Relaxed crystal structures

BiSeBr (Pnma), relaxed in r2SCAN+rVV10:
{"group": "Pnma", "cell": {"a": 14.603, "b": 4.239, "c": 5.868}, "sites": [["Bi", "4c", 0.3449, 0.25, 0.433], ["Se", "4c", 0.2864, 0.25, 0.978], ["Br", "4c", 0.468, 0.75, 0.2432]]}

BiTeBr (Pnma), relaxed in r2SCAN+rVV10:
{"group": "Pnma", "cell": {"a": 14.982, "b": 4.327, "c": 6.354}, "sites": [["Bi", "4c", 0.3502, 0.25, 0.4262], ["Te", "4c", 0.292, 0.25, 0.9753], ["Br", "4c", 0.472, 0.75, 0.2541]]}

BiSBr (Pnma), relaxed in r2SCAN+rVV10:
{"group": "Pnma", "cell": {"a": 14.514, "b": 4.213, "c": 5.551}, "sites": [["Bi", "4c", 0.3415, 0.25, 0.4474], ["S", "4c", 0.2805, 0.25, 0.9919], ["Br", "4c", 0.4624, 0.75, 0.2386]]}

BiSeI (Pnma), relaxed in r2SCAN+rVV10:
{"group": "Pnma", "cell": {"a": 15.707, "b": 4.394, "c": 5.919}, "sites": [["Bi", "4c", 0.3368, 0.25, 0.4401], ["Se", "4c", 0.2821, 0.25, 0.9925], ["I", "4c", 0.4601, 0.75, 0.2378]]}

BiSeBr (Pmmn), relaxed in r2SCAN+rVV10:
{"group": "Pmmn", "origin": 2, "cell": {"a": 4.157, "b": 5.831, "c": 7.913}, "sites": [["Bi", "2a", 0.25, 0.25, 0.1458], ["Se", "2b", 0.25, 0.75, 0.1118], ["Br", "2b", 0.25, 0.75, 0.5976]]}

BiSeCl (Pnma), relaxed in r2SCAN+rVV10:
{"group": "Pnma", "cell": {"a": 8.261, "b": 3.953, "c": 9.923}, "sites": [["Bi", "4c", 0.3665, 0.25, 0.2073], ["Se", "4c", 0.5103, 0.75, 0.3509], ["Cl", "4c", 0.1492, 0.25, 0.4381]]}
